Relaxed crystal structures

Pt3ZrC32S16F48 (P-1), relaxed in r2SCAN+D4:
{"group": "P-1", "cell": {"a": 9.126, "b": 10.562, "c": 15.891, "alpha": 87.89, "beta": 74.12, "gamma": 79.18}, "sites": [["Pt", "1a", 0, 0, 0], ["Pt", "2i", 0.2392, 0.5088, 0.497], ["Zr", "1d", 0.5, 0, 0], ["C", "2i", 0.0023, 0.6748, 0.6532], ["C", "2i", 0.0238, 0.2583, 0.4194], ["C", "2i", 0.0608, 0.8077, 0.256], ["C", "2i", 0.0753, 0.8453, 0.1609], ["C", "2i", 0.0814, 0.2821, 0.2529], ["C", "2i", 0.1358, 0.1313, 0.4163], ["C", "2i", 0.1676, 0.3659, 0.9164], ["C", "2i", 0.2013, 0.7952, 0.0936], ["C", "2i", 0.2901, 0.246, 0.9157], ["C", "2i", 0.3093, 0.6676, 0.0984], ["C", "2i", 0.377, 0.8456, 0.5927], ["C", "2i", 0.3912, 0.1877, 0.8415], ["C", "2i", 0.4015, 0.243, 0.7501], ["C", "2i", 0.4297, 0.6888, 0.7545], ["C", "2i", 0.4805, 0.3482, 0.3396], ["C", "2i", 0.4928, 0.7203, 0.5884], ["S", "2i", 0.0715, 0.0398, 0.8563], ["S", "2i", 0.078, 0.6891, 0.4782], ["S", "2i", 0.1356, 0.5366, 0.642], ["S", "2i", 0.232, 0.8654, 0.992], ["S", "2i", 0.2937, 0.1976, 0.0207], ["S", "2i", 0.3424, 0.4834, 0.352], ["S", "2i", 0.4032, 0.3291, 0.5146], ["S", "2i", 0.4753, 0.9526, 0.1583], ["F", "2i", 0.0144, 0.3495, 0.1963], ["F", "2i", 0.0448, 0.366, 0.986], ["F", "2i", 0.0568, 0.6817, 0.2681], ["F", "2i", 0.0666, 0.1253, 0.6902], ["F", "2i", 0.0696, 0.0318, 0.4063], ["F", "2i", 0.0814, 0.1566, 0.2405], ["F", "2i", 0.113, 0.3739, 0.8458], ["F", "2i", 0.1783, 0.1136, 0.4908], ["F", "2i", 0.1816, 0.832, 0.2808], ["F", "2i", 0.2236, 0.4733, 0.9211], ["F", "2i", 0.2299, 0.2975, 0.2305], ["F", "2i", 0.2323, 0.5705, 0.1016], ["F", "2i", 0.2441, 0.8447, 0.6552], ["F", "2i", 0.2656, 0.1253, 0.3508], ["F", "2i", 0.2846, 0.6665, 0.7733], ["F", "2i", 0.2907, 0.2155, 0.7169], ["F", "2i", 0.3403, 0.8666, 0.5167], ["F", "2i", 0.3647, 0.6589, 0.1685], ["F", "2i", 0.3887, 0.3719, 0.7508], ["F", "2i", 0.4209, 0.8145, 0.7703], ["F", "2i", 0.4308, 0.648, 0.0274], ["F", "2i", 0.4348, 0.947, 0.6088], ["F", "2i", 0.4628, 0.8043, 0.3065], ["F", "2i", 0.4968, 0.6219, 0.8115]]}

Pt3VC32S16F48 (P-1), relaxed in r2SCAN+D4:
{"group": "P-1", "cell": {"a": 9.544, "b": 10.102, "c": 15.889, "alpha": 87.38, "beta": 73.65, "gamma": 78.29}, "sites": [["Pt", "1a", 0, 0, 0], ["Pt", "2i", 0.2477, 0.5024, 0.4988], ["V", "1d", 0.5, 0, 0], ["C", "2i", 0.0091, 0.675, 0.6528], ["C", "2i", 0.0224, 0.2627, 0.421], ["C", "2i", 0.0674, 0.7846, 0.2506], ["C", "2i", 0.0753, 0.2781, 0.2539], ["C", "2i", 0.0784, 0.8295, 0.1567], ["C", "2i", 0.1414, 0.1371, 0.4199], ["C", "2i", 0.1826, 0.3624, 0.9172], ["C", "2i", 0.195, 0.7754, 0.0861], ["C", "2i", 0.3049, 0.2399, 0.9177], ["C", "2i", 0.3109, 0.6488, 0.0898], ["C", "2i", 0.3623, 0.8573, 0.5828], ["C", "2i", 0.4094, 0.1808, 0.845], ["C", "2i", 0.4199, 0.2309, 0.752], ["C", "2i", 0.4261, 0.7138, 0.7487], ["C", "2i", 0.4811, 0.7314, 0.5817], ["C", "2i", 0.4878, 0.3315, 0.3446], ["S", "2i", 0.0597, 0.0424, 0.8558], ["S", "2i", 0.0784, 0.6797, 0.477], ["S", "2i", 0.1483, 0.5376, 0.6438], ["S", "2i", 0.2112, 0.8424, 0.9842], ["S", "2i", 0.3083, 0.1824, 0.0215], ["S", "2i", 0.3478, 0.4682, 0.3538], ["S", "2i", 0.4172, 0.3251, 0.5204], ["S", "2i", 0.4566, 0.959, 0.1464], ["F", "2i", 0.0029, 0.335, 0.1965], ["F", "2i", 0.0632, 0.1599, 0.6944], ["F", "2i", 0.0655, 0.3624, 0.9877], ["F", "2i", 0.0828, 0.6497, 0.2578], ["F", "2i", 0.0928, 0.0247, 0.4104], ["F", "2i", 0.0942, 0.1432, 0.2453], ["F", "2i", 0.1311, 0.3657, 0.8466], ["F", "2i", 0.174, 0.8211, 0.2787], ["F", "2i", 0.179, 0.1271, 0.4955], ["F", "2i", 0.2108, 0.3099, 0.2293], ["F", "2i", 0.2307, 0.4778, 0.9192], ["F", "2i", 0.2366, 0.8564, 0.6474], ["F", "2i", 0.2522, 0.5382, 0.094], ["F", "2i", 0.2666, 0.1378, 0.3551], ["F", "2i", 0.2916, 0.6801, 0.7727], ["F", "2i", 0.3174, 0.1936, 0.7204], ["F", "2i", 0.3252, 0.8679, 0.5072], ["F", "2i", 0.365, 0.6479, 0.1591], ["F", "2i", 0.4001, 0.3665, 0.7484], ["F", "2i", 0.4048, 0.8487, 0.7581], ["F", "2i", 0.4108, 0.9695, 0.5929], ["F", "2i", 0.427, 0.637, 0.0178], ["F", "2i", 0.447, 0.8183, 0.303], ["F", "2i", 0.4983, 0.6575, 0.8064]]}

Pt3SnC32S16F48 (P-1), no spin, relaxed in r2SCAN+D4:
{"group": "P-1", "cell": {"a": 9.746, "b": 9.996, "c": 15.951, "alpha": 87.36, "beta": 73.51, "gamma": 77.67}, "sites": [["Pt", "1a", 0, 0, 0], ["Pt", "2i", 0.2491, 0.5013, 0.4983], ["Sn", "1d", 0.5, 0, 0], ["C", "2i", 0.0119, 0.6761, 0.6519], ["C", "2i", 0.022, 0.2636, 0.4216], ["C", "2i", 0.0641, 0.7769, 0.2487], ["C", "2i", 0.071, 0.2755, 0.2551], ["C", "2i", 0.0767, 0.8245, 0.1555], ["C", "2i", 0.1427, 0.1385, 0.4204], ["C", "2i", 0.1854, 0.3623, 0.9103], ["C", "2i", 0.1912, 0.7693, 0.0846], ["C", "2i", 0.3069, 0.2396, 0.9147], ["C", "2i", 0.3099, 0.6444, 0.0881], ["C", "2i", 0.3582, 0.8581, 0.5823], ["C", "2i", 0.4157, 0.1823, 0.8434], ["C", "2i", 0.4265, 0.2346, 0.7508], ["C", "2i", 0.4277, 0.7206, 0.7479], ["C", "2i", 0.4788, 0.733, 0.5814], ["C", "2i", 0.4877, 0.3273, 0.345], ["S", "2i", 0.0592, 0.0444, 0.8564], ["S", "2i", 0.0771, 0.6768, 0.4767], ["S", "2i", 0.1524, 0.5392, 0.6428], ["S", "2i", 0.2021, 0.833, 0.9826], ["S", "2i", 0.2922, 0.1914, 0.022], ["S", "2i", 0.3465, 0.4634, 0.3538], ["S", "2i", 0.421, 0.3259, 0.5202], ["S", "2i", 0.4424, 0.955, 0.1552], ["F", "2i", -0.0033, 0.329, 0.1985], ["F", "2i", 0.0677, 0.1717, 0.6975], ["F", "2i", 0.0665, 0.3628, 0.9784], ["F", "2i", 0.0857, 0.6397, 0.2538], ["F", "2i", 0.099, 0.0228, 0.4117], ["F", "2i", 0.0954, 0.1384, 0.2472], ["F", "2i", 0.1408, 0.3625, 0.8382], ["F", "2i", 0.1631, 0.8169, 0.28], ["F", "2i", 0.1806, 0.1311, 0.4951], ["F", "2i", 0.2015, 0.3116, 0.229], ["F", "2i", 0.2275, 0.4807, 0.9136], ["F", "2i", 0.2362, 0.8566, 0.6475], ["F", "2i", 0.2612, 0.5288, 0.0882], ["F", "2i", 0.2644, 0.1405, 0.355], ["F", "2i", 0.2984, 0.6824, 0.7734], ["F", "2i", 0.3312, 0.1931, 0.717], ["F", "2i", 0.3205, 0.8648, 0.5074], ["F", "2i", 0.358, 0.644, 0.1589], ["F", "2i", 0.4016, 0.372, 0.7481], ["F", "2i", 0.4011, 0.8577, 0.7557], ["F", "2i", 0.4019, 0.9739, 0.5905], ["F", "2i", 0.4265, 0.639, 0.018], ["F", "2i", 0.4399, 0.8114, 0.3034], ["F", "2i", 0.5018, 0.6686, 0.805]]}

Pt3SiC32S16F48 (P-1), relaxed in r2SCAN+D4:
{"group": "P-1", "cell": {"a": 9.799, "b": 9.845, "c": 15.95, "alpha": 86.33, "beta": 72.59, "gamma": 78.68}, "sites": [["Pt", "1a", 0, 0, 0], ["Pt", "2i", 0.2515, 0.4987, 0.5002], ["Si", "1d", 0.5, 0, 0], ["C", "2i", 0.0035, 0.6682, 0.65], ["C", "2i", 0.0196, 0.2672, 0.4255], ["C", "2i", 0.0873, 0.2856, 0.2578], ["C", "2i", 0.0937, 0.7856, 0.2459], ["C", "2i", 0.0962, 0.8311, 0.1528], ["C", "2i", 0.1363, 0.141, 0.4272], ["C", "2i", 0.1912, 0.3556, 0.9283], ["C", "2i", 0.1972, 0.7686, 0.0786], ["C", "2i", 0.306, 0.2265, 0.9271], ["C", "2i", 0.3155, 0.6433, 0.0795], ["C", "2i", 0.3607, 0.8615, 0.5727], ["C", "2i", 0.401, 0.1638, 0.8535], ["C", "2i", 0.4054, 0.2125, 0.7606], ["C", "2i", 0.4105, 0.7166, 0.7422], ["C", "2i", 0.4778, 0.7357, 0.5743], ["C", "2i", 0.4991, 0.3291, 0.3503], ["S", "2i", 0.0353, 0.0326, 0.8552], ["S", "2i", 0.0892, 0.6777, 0.4738], ["S", "2i", 0.1391, 0.5294, 0.6444], ["S", "2i", 0.1917, 0.8247, 0.9765], ["S", "2i", 0.3128, 0.1677, 0.0303], ["S", "2i", 0.3638, 0.4682, 0.356], ["S", "2i", 0.4137, 0.3195, 0.5266], ["S", "2i", 0.4687, 0.9794, 0.1403], ["F", "2i", 0.0212, 0.3405, 0.198], ["F", "2i", 0.033, 0.1613, 0.6962], ["F", "2i", 0.0863, 0.3664, 0.0054], ["F", "2i", 0.0959, 0.0241, 0.4131], ["F", "2i", 0.1104, 0.147, 0.2503], ["F", "2i", 0.1117, 0.6469, 0.2544], ["F", "2i", 0.1264, 0.3544, 0.8653], ["F", "2i", 0.1615, 0.1287, 0.5056], ["F", "2i", 0.1993, 0.8262, 0.27], ["F", "2i", 0.2179, 0.3233, 0.2354], ["F", "2i", 0.2333, 0.8532, 0.6331], ["F", "2i", 0.2482, 0.471, 0.9175], ["F", "2i", 0.2628, 0.5256, 0.0919], ["F", "2i", 0.2636, 0.1482, 0.3665], ["F", "2i", 0.2812, 0.6761, 0.7655], ["F", "2i", 0.2993, 0.176, 0.7349], ["F", "2i", 0.3359, 0.8743, 0.4942], ["F", "2i", 0.3786, 0.6506, 0.1426], ["F", "2i", 0.3845, 0.8553, 0.7496], ["F", "2i", 0.3909, 0.351, 0.753], ["F", "2i", 0.4, 0.9786, 0.5874], ["F", "2i", 0.4211, 0.6329, 0.0027], ["F", "2i", 0.4681, 0.8421, 0.2971], ["F", "2i", 0.4785, 0.6636, 0.8014]]}

Pt3GeC32S16F48 (P-1), relaxed in r2SCAN+D4:
{"group": "P-1", "cell": {"a": 9.791, "b": 9.883, "c": 15.945, "alpha": 86.63, "beta": 72.8, "gamma": 78.67}, "sites": [["Pt", "1a", 0, 0, 0], ["Pt", "2i", 0.251, 0.4994, 0.4998], ["Ge", "1d", 0.5, 0, 0], ["C", "2i", 0.0044, 0.6693, 0.65], ["C", "2i", 0.0195, 0.2665, 0.4253], ["C", "2i", 0.0855, 0.2845, 0.2577], ["C", "2i", 0.0885, 0.7844, 0.2465], ["C", "2i", 0.0926, 0.8302, 0.1533], ["C", "2i", 0.1363, 0.1406, 0.4266], ["C", "2i", 0.1888, 0.3578, 0.9256], ["C", "2i", 0.1953, 0.7687, 0.0795], ["C", "2i", 0.3048, 0.2301, 0.9253], ["C", "2i", 0.3129, 0.6433, 0.0807], ["C", "2i", 0.3618, 0.8607, 0.5736], ["C", "2i", 0.4021, 0.1689, 0.8516], ["C", "2i", 0.4062, 0.2196, 0.759], ["C", "2i", 0.4122, 0.7166, 0.7428], ["C", "2i", 0.4788, 0.735, 0.575], ["C", "2i", 0.4976, 0.3293, 0.3497], ["S", "2i", 0.0392, 0.0344, 0.8552], ["S", "2i", 0.0883, 0.678, 0.4739], ["S", "2i", 0.1401, 0.5308, 0.644], ["S", "2i", 0.1925, 0.8258, 0.9773], ["S", "2i", 0.3066, 0.1753, 0.0297], ["S", "2i", 0.3622, 0.468, 0.3556], ["S", "2i", 0.4133, 0.3206, 0.5258], ["S", "2i", 0.4643, 0.9725, 0.1458], ["F", "2i", 0.0187, 0.3394, 0.1982], ["F", "2i", 0.0385, 0.1625, 0.6962], ["F", "2i", 0.0817, 0.3668, 0.0017], ["F", "2i", 0.0953, 0.0243, 0.4125], ["F", "2i", 0.1062, 0.6462, 0.2543], ["F", "2i", 0.1087, 0.1465, 0.2497], ["F", "2i", 0.1266, 0.3563, 0.8613], ["F", "2i", 0.1627, 0.1284, 0.5047], ["F", "2i", 0.1936, 0.8242, 0.2717], ["F", "2i", 0.2162, 0.3219, 0.2352], ["F", "2i", 0.2347, 0.8532, 0.6341], ["F", "2i", 0.2434, 0.4737, 0.917], ["F", "2i", 0.2598, 0.5265, 0.0915], ["F", "2i", 0.2632, 0.1472, 0.3656], ["F", "2i", 0.2829, 0.6765, 0.7658], ["F", "2i", 0.3021, 0.1814, 0.7319], ["F", "2i", 0.3364, 0.8732, 0.4952], ["F", "2i", 0.3744, 0.6493, 0.145], ["F", "2i", 0.3863, 0.8547, 0.7504], ["F", "2i", 0.3887, 0.3577, 0.7532], ["F", "2i", 0.4019, 0.9772, 0.5883], ["F", "2i", 0.42, 0.633, 0.0048], ["F", "2i", 0.4661, 0.8317, 0.2988], ["F", "2i", 0.4805, 0.6638, 0.802]]}

Pt3TiC32S16F48 (P-1), relaxed in r2SCAN+D4:
{"group": "P-1", "cell": {"a": 9.347, "b": 10.28, "c": 15.878, "alpha": 87.48, "beta": 73.89, "gamma": 78.61}, "sites": [["Pt", "1a", 0, 0, 0], ["Pt", "2i", 0.2441, 0.5056, 0.4981], ["Ti", "1d", 0.5, 0, 0], ["C", "2i", 0.0051, 0.6755, 0.6528], ["C", "2i", 0.0244, 0.2601, 0.4207], ["C", "2i", 0.0656, 0.795, 0.2532], ["C", "2i", 0.0775, 0.8366, 0.1587], ["C", "2i", 0.0797, 0.2792, 0.2537], ["C", "2i", 0.1414, 0.1339, 0.4192], ["C", "2i", 0.1775, 0.3627, 0.9191], ["C", "2i", 0.1978, 0.7835, 0.0894], ["C", "2i", 0.3003, 0.2407, 0.9187], ["C", "2i", 0.31, 0.6555, 0.0938], ["C", "2i", 0.3676, 0.8527, 0.5858], ["C", "2i", 0.4024, 0.1816, 0.8452], ["C", "2i", 0.4113, 0.2337, 0.7528], ["C", "2i", 0.4261, 0.7027, 0.7507], ["C", "2i", 0.4852, 0.7266, 0.5838], ["C", "2i", 0.4859, 0.3391, 0.3429], ["S", "2i", 0.064, 0.0402, 0.8558], ["S", "2i", 0.0774, 0.6844, 0.4771], ["S", "2i", 0.1424, 0.5375, 0.6432], ["S", "2i", 0.2204, 0.852, 0.9875], ["S", "2i", 0.3054, 0.1877, 0.0233], ["S", "2i", 0.3463, 0.4755, 0.3531], ["S", "2i", 0.4115, 0.3267, 0.5186], ["S", "2i", 0.4618, 0.9584, 0.1501], ["F", "2i", 0.0092, 0.3406, 0.1964], ["F", "2i", 0.0586, 0.3628, 0.9898], ["F", "2i", 0.0632, 0.1431, 0.6919], ["F", "2i", 0.0713, 0.6637, 0.2628], ["F", "2i", 0.0865, 0.0264, 0.4088], ["F", "2i", 0.0912, 0.1478, 0.2438], ["F", "2i", 0.1232, 0.3683, 0.849], ["F", "2i", 0.18, 0.1206, 0.4947], ["F", "2i", 0.1798, 0.8249, 0.2793], ["F", "2i", 0.2209, 0.3043, 0.2304], ["F", "2i", 0.2295, 0.4746, 0.9219], ["F", "2i", 0.2388, 0.8526, 0.6497], ["F", "2i", 0.2418, 0.5513, 0.0986], ["F", "2i", 0.2694, 0.1324, 0.3546], ["F", "2i", 0.2865, 0.6744, 0.7723], ["F", "2i", 0.3039, 0.2011, 0.7212], ["F", "2i", 0.3303, 0.8673, 0.5099], ["F", "2i", 0.3658, 0.651, 0.1632], ["F", "2i", 0.3949, 0.3667, 0.7505], ["F", "2i", 0.4105, 0.834, 0.7626], ["F", "2i", 0.4208, 0.9604, 0.5979], ["F", "2i", 0.4281, 0.6389, 0.022], ["F", "2i", 0.4551, 0.8154, 0.3034], ["F", "2i", 0.4959, 0.6412, 0.8086]]}
